Crystal record: RbAuSeS (Pmc21)

RbAuSeS was derived from RbAuS2 (P4/mbm; itself a constructed crystal) by replacing 50% of the S by Se in an ordered pattern.

Our DFT code relaxed the cell in r2SCAN, with our DFT code's soft PAW datasets, plane waves to 500 eV, Gaussian smearing of 0.02 eV. That geometry also served for the hybrid HSE06 (our DFT code). A copy was also relaxed with PBEsol (our DFT code) and the machine-learned potential SevenNet-l3i5.

Computing times, on virtual CPUs of a shared AMD EPYC server
Method | k-points | One run
r2SCAN (our DFT code) | 4×4×8 | 85 s on 1 CPU
PBEsol (our DFT code) | 4×4×8 | 54 s on 1 CPU
r2SCAN+rVV10 (VASP) | 4×4×8 | not given
mTASK (VASP) | 4×4×8 | not given
DD-r2SCANH (VASP) | 2×2×4 | not given
HSE06 (our DFT code) | 2×2×4 | 63 s on 1 CPU
SevenNet-l3i5 | n/a | under 1 s on 1 CPU
One run is the wall time to compute the 8-atom cell from scratch, at fixed geometry with those k-points, plus any analysis of its bands, orbitals and charges, which differs between methods. One run of DD-r2SCANH (VASP) leaves out the run for its permittivity.

The formation energy's elemental references include the S8 molecule.

Property | Method and value
Band gap (eV) | r2SCAN gives 1.26, HSE06 gives 1.95, PBEsol gives 1.01
Formation energy (eV/atom) | r2SCAN gives −0.718, PBEsol gives −0.591, SevenNet-l3i5 gives −0.592
Volume per atom (Å³) | r2SCAN gives 28.39, PBEsol gives 27.46, SevenNet-l3i5 gives 29.04
Mean static permittivity | r2SCAN gives 8.7, PBEsol gives 9.7
Bulk modulus (GPa) | PBEsol gives 24, SevenNet-l3i5 gives 20
Harmonic-mean electron mass (m_e) | r2SCAN gives 0.650, PBEsol gives 0.624
Harmonic-mean hole mass (m_e) | PBEsol gives 4.14

In r2SCAN the gap is indirect; the valence edge is mainly Se p and S p; the conduction edge is mainly Se p, S p and Au d.

At 0 K, r2SCAN finds no imaginary vibration at the zone centre. Its r2SCAN energy of mixing from RbAuS2 and RbAuSe2 in the P4/mbm structure is +3 meV/atom.

The crystal is orthorhombic (Pmc21). Its primitive cell in fractional coordinates:
a, b, c = 7.927, 7.893, 3.63 Å; α, β, γ = 90°, 90°, 90°
Se 0.1516 0.6462 0.5
Se 0.3484 0.1462 0.5
S 0.8627 0.3566 0.5
S 0.6373 0.8566 0.5
Rb 0.979 0.0024 0
Rb 0.521 0.5024 0
Au 0.0024 0.4947 0
Au 0.4976 0.9947 0